Relaxed surfaces of WO3 (I41md)

Miller indices refer to the conventional cell with roughly a = 7.3 Å, c = 10.4 Å. A slab's termination, or an adsorbate's site, needn't be the most stable one. Unless it was free, the lattice is the bulk crystal's, which may come from another functional.

A (101) slab (24 O and 8 W atoms), relaxed in r2SCAN+U with the first 13 atoms held:
32
Lattice="7.2245 0 0 -3.6123 6.3694 0 0 0 26.6898" pbc="T T F"
O 0 1.793 11.196
O -1.329 4.11 11.174
O 1.329 4.11 11.174
W 1.741 2.424 11.631
W 5.484 2.424 11.631
W 0 5.646 11.577
O 3.612 2.717 11.833
O 2.279 0.44 11.879
O 4.945 0.44 11.879
O 0 4.877 13.32
O -1.329 2.598 13.369
O 1.329 2.598 13.369
W 0 3.523 14.66
O 3.612 1.25 7.193
W 3.612 1.23 8.896
O 2.174 2.034 9.604
O 5.051 2.034 9.604
O 0 5.907 9.635
O 0 1.673 15.522
O -1.338 4.068 15.644
O 1.338 4.068 15.644
W 0 1.26 17.263
O 3.612 3.841 17.395
O -2.352 6.18 17.473
O 2.352 6.18 17.473
O -1.285 2.44 17.826
O 1.285 2.44 17.826
W -1.863 4.389 17.931
W 1.863 4.389 17.931
O 0 4.764 17.852
O -2.085 4.446 19.598
O 2.085 4.446 19.598

A (101) slab (24 O and 8 W atoms), relaxed in r2SCAN+U with the first 13 atoms held:
32
Lattice="7.2245 0 0 -3.6123 6.3694 0 0 0 25.1758" pbc="T T F"
W 3.612 1.251 10.857
O 2.279 1.948 11.836
O 4.945 1.948 11.836
O 0 6.002 11.855
O 0 1.793 13.343
O -1.329 4.11 13.32
O 1.329 4.11 13.32
W 0 5.646 13.724
W 1.741 2.424 13.778
W 5.484 2.424 13.778
O 2.279 0.44 14.025
O 4.945 0.44 14.025
O 3.612 2.717 13.979
O 2.246 1.653 7.202
O 4.978 1.653 7.202
O 0 5.763 7.257
O -2.279 4.478 7.357
O 2.279 4.478 7.357
W 3.612 3.225 7.638
O 0 0.278 7.654
W -1.734 6.367 7.804
W 1.734 6.367 7.804
O 3.612 2.465 9.332
O 2.188 0.13 9.502
O 5.036 0.13 9.502
O 0 4.903 15.389
O -1.341 2.605 15.477
O 1.341 2.605 15.477
W 0 3.553 16.948
O 0 1.977 17.793
O -1.374 4.305 17.752
O 1.374 4.305 17.752

A (213) slab (60 O and 20 W atoms), relaxed in r2SCAN+U with the first 38 atoms held:
80
Lattice="7.3224 0 0 3.564 15.7565 0 0 0 29.0368" pbc="T T F"
O 1.56 1.304 11.948
O 4.231 1.307 11.922
W 2.967 2.581 11.897
O 7.807 6.516 12.116
O 5.168 6.504 12.174
O 2.819 12.437 12.206
O 6.483 14.922 12.796
W 8.475 15.444 13.019
W 4.814 15.534 13.04
O 6.581 0.343 13.077
W 6.628 7.64 13.105
O 2.916 2.827 13.674
O 5.221 8.757 13.728
O 7.892 8.765 13.704
O 4.145 13.969 13.896
O 8.83 13.953 13.953
O 4.231 11.245 14.296
O 8.882 11.241 14.322
W 2.967 12.519 14.27
O 1.604 0.686 14.547
O 4.243 0.697 14.49
O 6.577 6.618 14.579
O 2.92 9.103 15.169
W 4.911 9.625 15.392
W 8.572 9.715 15.413
W 3.064 1.821 15.478
O 6.581 10.281 15.45
O 2.916 12.764 16.047
O 1.657 2.938 16.102
O 4.328 2.946 16.077
O 5.266 8.134 16.326
O 7.904 8.15 16.27
W 6.726 6.7 16.643
O 5.318 5.422 16.695
O 7.989 5.426 16.669
O 4.243 10.634 16.863
O 8.927 10.623 16.92
O 3.013 0.799 16.952
O 2.86 3.002 6.957
W 2.853 3.65 8.531
O 6.501 9.553 8.523
O 1.39 4.7 8.886
O 4.288 4.69 8.875
O 10.188 12.902 9.327
O 5.044 7.158 9.496
O 7.957 7.173 9.467
W 6.509 8.255 9.623
O 2.857 2.384 9.803
O 6.52 5.053 10.399
W 4.823 5.571 10.681
W 8.485 5.587 10.659
O 2.859 6.173 10.68
W 10.17 13.619 10.875
O 4.271 14.662 11.202
O 8.685 14.654 11.232
O 6.514 8.792 11.325
O 1.542 4.047 11.501
O 4.186 4.043 11.493
W 1.251 3.819 17.586
O 2.892 4.609 17.817
O 6.727 3.599 17.926
W 4.859 4.183 18.021
W 3.014 11.504 18.025
O 6.704 7.039 18.311
O 4.29 12.726 18.605
O 8.931 12.679 18.573
O 4.304 2.534 18.763
O 1.676 2.59 18.853
O 2.998 10.405 19.302
O 5.005 5.102 19.421
O 6.564 13.752 19.352
O 10.22 14.645 19.606
W 3.089 1.463 19.714
O 1.699 0.171 19.787
W 8.378 13.999 19.776
W 4.701 14.14 19.815
O 4.346 0.107 19.864
O 3.081 2.133 21.256
O 8.451 13.374 21.336
O 4.693 13.574 21.4
